Relaxed structures from a DFT study of CCHCHCHC adsorbed on Co(0001)

They can include metastable forms and reference structures, such as a clean host or a free molecule. Learned potentials proposed many of the starting structures, and made any amorphous part.

A slab (C5Co64H3, net moment 101.9 μB), relaxed in rev-vdW-DF2 with the first 32 atoms held:
72
Lattice="9.913 0 0 -4.9565 8.5849 0 0 0 22.5" pbc="T T F"
Co 0 1.431 6
Co 2.478 1.431 6
Co 4.957 1.431 6
Co 7.435 1.431 6
Co -1.239 3.577 6
Co 1.239 3.577 6
Co 3.717 3.577 6
Co 6.196 3.577 6
Co -2.478 5.723 6
Co 0 5.723 6
Co 2.478 5.723 6
Co 4.957 5.723 6
Co -3.717 7.87 6
Co -1.239 7.87 6
Co 1.239 7.87 6
Co 3.717 7.87 6
Co 1.239 0.715 8.001
Co 3.717 0.715 8.001
Co 6.196 0.715 8.001
Co 8.674 0.715 8.001
Co 0 2.862 8.001
Co 2.478 2.862 8.001
Co 4.957 2.862 8.001
Co 7.435 2.862 8.001
Co -1.239 5.008 8.001
Co 1.239 5.008 8.001
Co 3.717 5.008 8.001
Co 6.196 5.008 8.001
Co -2.478 7.154 8.001
Co 0 7.154 8.001
Co 2.478 7.154 8.001
Co 4.957 7.154 8.001
Co 0.009 1.432 10.034
Co 2.482 1.433 10.032
Co 4.961 1.431 10.035
Co 7.435 1.43 10.035
Co -1.236 3.579 10.041
Co 1.236 3.575 10.04
Co 6.206 3.574 10.039
Co -2.472 5.723 10.042
Co 0.003 5.722 10.043
Co 2.484 5.719 10.033
Co 4.962 5.719 10.033
Co -3.702 7.864 10.027
Co -1.233 7.875 10.04
Co 1.235 7.863 10.028
Co 3.723 7.869 10.03
Co 3.722 3.564 10.06
Co 1.202 0.686 12.026
Co 6.238 0.685 12.027
Co 8.678 0.712 11.971
Co -0.019 2.862 11.976
Co 2.444 2.91 12.02
Co 5.001 2.906 12.023
Co 7.459 2.861 11.976
Co -1.236 5.009 11.982
Co 1.245 5.018 11.974
Co 3.722 5.018 11.97
Co 6.197 5.018 11.971
Co -2.471 7.141 11.979
Co 0.001 7.141 11.98
Co 2.482 7.159 11.968
Co 4.963 7.16 11.967
Co 3.719 0.719 12.089
C 2.417 1.373 13.246
C 5.017 1.364 13.251
C 2.486 1.93 14.53
C 4.946 1.922 14.533
H 1.558 2.172 15.058
H 5.872 2.162 15.064
C 3.715 2.179 15.159
H 3.715 2.623 16.157

A slab (C5Co64H3, net moment 101.9 μB), relaxed in rev-vdW-DF2 with the first 32 atoms held:
72
Lattice="9.913 0 0 -4.9565 8.5849 0 0 0 22.5" pbc="T T F"
Co 0 1.431 6
Co 2.478 1.431 6
Co 4.957 1.431 6
Co 7.435 1.431 6
Co -1.239 3.577 6
Co 1.239 3.577 6
Co 3.717 3.577 6
Co 6.196 3.577 6
Co -2.478 5.723 6
Co 0 5.723 6
Co 2.478 5.723 6
Co 4.957 5.723 6
Co -3.717 7.87 6
Co -1.239 7.87 6
Co 1.239 7.87 6
Co 3.717 7.87 6
Co 1.239 0.715 8.001
Co 3.717 0.715 8.001
Co 6.196 0.715 8.001
Co 8.674 0.715 8.001
Co 0 2.862 8.001
Co 2.478 2.862 8.001
Co 4.957 2.862 8.001
Co 7.435 2.862 8.001
Co -1.239 5.008 8.001
Co 1.239 5.008 8.001
Co 3.717 5.008 8.001
Co 6.196 5.008 8.001
Co -2.478 7.154 8.001
Co 0 7.154 8.001
Co 2.478 7.154 8.001
Co 4.957 7.154 8.001
Co 0.006 1.428 10.037
Co 2.483 1.426 10.033
Co 4.959 1.429 10.034
Co 7.441 1.424 10.037
Co -1.239 3.579 10.035
Co 1.242 3.575 10.032
Co 6.202 3.565 10.028
Co -2.46 5.728 10.004
Co 0.006 5.725 10.047
Co 2.482 5.719 10.033
Co 4.953 5.727 10.029
Co -3.712 7.86 10.037
Co -1.231 7.864 10.045
Co 1.245 7.868 10.043
Co 3.719 7.87 10.037
Co 3.726 3.577 10.057
Co 1.245 0.706 11.974
Co 3.717 0.714 11.973
Co 6.19 0.721 11.979
Co 8.681 0.715 11.977
Co 7.452 2.826 11.97
Co -0.001 2.865 11.972
Co 2.466 2.851 11.975
Co -1.219 4.999 12.034
Co 1.242 5.001 11.974
Co 6.176 4.991 11.996
Co 2.483 7.14 11.978
Co -2.471 7.17 12.036
Co 0.02 7.161 11.984
Co 4.937 7.179 11.972
Co 4.954 2.863 12.058
Co 3.723 5 12.058
C -2.554 5.674 13.241
C 5.043 4.34 13.301
C -2.618 5.635 14.64
C 5.154 4.395 14.691
H -1.813 6.101 15.218
H 4.372 3.94 15.307
C 6.24 5.02 15.327
H 6.263 5.026 16.42

A slab (C5Co64H3, net moment 101.9 μB), relaxed in rev-vdW-DF2 with the first 32 atoms held:
72
Lattice="9.913 0 0 -4.9565 8.5849 0 0 0 22.5" pbc="T T F"
Co 0 1.431 6
Co 2.478 1.431 6
Co 4.957 1.431 6
Co 7.435 1.431 6
Co -1.239 3.577 6
Co 1.239 3.577 6
Co 3.717 3.577 6
Co 6.196 3.577 6
Co -2.478 5.723 6
Co 0 5.723 6
Co 2.478 5.723 6
Co 4.957 5.723 6
Co -3.717 7.87 6
Co -1.239 7.87 6
Co 1.239 7.87 6
Co 3.717 7.87 6
Co 1.239 0.715 8.001
Co 3.717 0.715 8.001
Co 6.196 0.715 8.001
Co 8.674 0.715 8.001
Co 0 2.862 8.001
Co 2.478 2.862 8.001
Co 4.957 2.862 8.001
Co 7.435 2.862 8.001
Co -1.239 5.008 8.001
Co 1.239 5.008 8.001
Co 3.717 5.008 8.001
Co 6.196 5.008 8.001
Co -2.478 7.154 8.001
Co 0 7.154 8.001
Co 2.478 7.154 8.001
Co 4.957 7.154 8.001
Co -0.005 1.425 10.028
Co 2.484 1.431 10.03
Co 4.972 1.426 10.027
Co 7.441 1.436 10.04
Co -1.235 3.578 10.035
Co 1.239 3.576 10.035
Co 3.726 3.578 10.034
Co 6.2 3.579 10.032
Co 0.011 5.721 10.039
Co 2.482 5.726 10.041
Co 4.953 5.721 10.04
Co -3.712 7.865 10.033
Co -1.234 7.866 10.033
Co 1.245 7.87 10.042
Co 3.72 7.869 10.043
Co -2.474 5.711 10.06
Co 1.242 0.721 11.967
Co 3.724 0.722 11.967
Co 6.203 0.703 11.979
Co 8.674 0.703 11.98
Co 0.043 2.831 12.027
Co 4.919 2.833 12.026
Co 2.482 2.859 11.971
Co 1.264 5.007 11.976
Co 3.698 5.009 11.976
Co -1.195 5.054 12.023
Co 6.161 5.057 12.02
Co -2.473 7.166 11.97
Co 0.002 7.165 11.971
Co 2.481 7.156 11.982
Co 4.962 7.164 11.974
Co 7.437 2.865 12.089
C -1.178 3.512 13.25
C 6.134 3.522 13.245
C -1.25 4.082 14.528
C 6.203 4.09 14.524
H -0.323 4.324 15.056
H 5.276 4.336 15.05
C -2.48 4.345 15.151
H -2.48 4.8 16.143

A slab (C5Co64H3, net moment 101.8 μB), relaxed in rev-vdW-DF2 with the first 32 atoms held:
72
Lattice="9.913 0 0 -4.9565 8.5849 0 0 0 22.5" pbc="T T F"
Co 0 1.431 6
Co 2.478 1.431 6
Co 4.957 1.431 6
Co 7.435 1.431 6
Co -1.239 3.577 6
Co 1.239 3.577 6
Co 3.717 3.577 6
Co 6.196 3.577 6
Co -2.478 5.723 6
Co 0 5.723 6
Co 2.478 5.723 6
Co 4.957 5.723 6
Co -3.717 7.87 6
Co -1.239 7.87 6
Co 1.239 7.87 6
Co 3.717 7.87 6
Co 1.239 0.715 8.001
Co 3.717 0.715 8.001
Co 6.196 0.715 8.001
Co 8.674 0.715 8.001
Co 0 2.862 8.001
Co 2.478 2.862 8.001
Co 4.957 2.862 8.001
Co 7.435 2.862 8.001
Co -1.239 5.008 8.001
Co 1.239 5.008 8.001
Co 3.717 5.008 8.001
Co 6.196 5.008 8.001
Co -2.478 7.154 8.001
Co 0 7.154 8.001
Co 2.478 7.154 8.001
Co 4.957 7.154 8.001
Co 0.005 1.429 10.035
Co 2.491 1.423 10.045
Co 4.969 1.43 10.012
Co 7.443 1.426 10.041
Co -1.235 3.574 10.038
Co 1.244 3.573 10.03
Co 3.726 3.572 10.022
Co 6.202 3.567 10.012
Co -2.472 5.721 10.028
Co 0.008 5.719 10.028
Co 2.484 5.721 10.03
Co 4.97 5.717 10.045
Co -1.234 7.865 10.028
Co 1.244 7.868 10.038
Co 3.721 7.867 10.035
Co -3.721 7.872 10.063
Co 3.737 0.709 12.033
Co 6.189 0.715 11.974
Co 8.677 0.714 11.966
Co 1.246 0.769 12.029
Co 0 2.871 11.972
Co 2.487 2.879 11.966
Co 4.957 2.861 11.956
Co 7.432 2.868 11.974
Co -1.229 5.012 11.978
Co 1.242 5.006 11.967
Co 3.707 4.992 11.966
Co 6.211 4.994 12.033
Co 0.002 7.143 11.978
Co 2.47 7.15 11.972
Co 4.914 7.121 12.029
Co -2.509 7.172 12.115
C 2.583 0.014 13.307
C 6.236 6.341 13.307
C 2.137 0.185 14.619
C 5.865 6.642 14.619
H 2.414 1.097 15.158
H 5.214 5.946 15.158
C -3.619 7.813 15.261
H -3.951 8.004 16.283

A slab (C5Co64H3, net moment 101.3 μB), relaxed in rev-vdW-DF2 with the first 32 atoms held:
72
Lattice="9.913 0 0 -4.9565 8.5849 0 0 0 22.5" pbc="T T F"
Co 0 1.431 6
Co 2.478 1.431 6
Co 4.957 1.431 6
Co 7.435 1.431 6
Co -1.239 3.577 6
Co 1.239 3.577 6
Co 3.717 3.577 6
Co 6.196 3.577 6
Co -2.478 5.723 6
Co 0 5.723 6
Co 2.478 5.723 6
Co 4.957 5.723 6
Co -3.717 7.87 6
Co -1.239 7.87 6
Co 1.239 7.87 6
Co 3.717 7.87 6
Co 1.239 0.715 8.001
Co 3.717 0.715 8.001
Co 6.196 0.715 8.001
Co 8.674 0.715 8.001
Co 0 2.862 8.001
Co 2.478 2.862 8.001
Co 4.957 2.862 8.001
Co 7.435 2.862 8.001
Co -1.239 5.008 8.001
Co 1.239 5.008 8.001
Co 3.717 5.008 8.001
Co 6.196 5.008 8.001
Co -2.478 7.154 8.001
Co 0 7.154 8.001
Co 2.478 7.154 8.001
Co 4.957 7.154 8.001
Co 0.005 1.438 10.037
Co 2.482 1.437 10.033
Co -1.243 3.557 10.033
Co 1.25 3.583 10.044
Co 3.725 3.576 10.028
Co 6.209 3.581 10.037
Co -2.462 5.738 10.04
Co 0.006 5.676 9.997
Co 4.968 5.726 10.026
Co -3.705 7.875 10.043
Co -1.254 7.886 9.99
Co 1.228 7.884 10.041
Co 3.733 7.872 10.008
Co 4.989 1.424 10.056
Co 7.422 1.407 10.06
Co 2.472 5.723 10.058
Co -0.051 7.039 11.939
Co 1.231 0.736 11.971
Co 8.699 0.728 11.967
Co 3.74 0.771 11.984
Co 7.422 2.845 11.983
Co 0.015 2.885 11.977
Co 2.483 2.888 11.97
Co 4.965 2.888 11.965
Co -1.266 4.948 11.97
Co 3.738 5.011 11.969
Co 6.206 5.022 11.97
Co 2.515 7.204 11.982
Co 4.973 7.159 11.957
Co 1.275 5.038 12.133
Co -2.513 7.163 12.081
Co 6.201 0.74 12.228
C 1.203 6.578 13.22
C -1.185 7.869 13.168
C 4.366 0.231 14.034
C 1.653 7.631 14.051
C 5.793 0.218 14.287
H 3.763 0.91 14.649
H 2.567 7.545 14.65
H 6.178 0.954 14.999
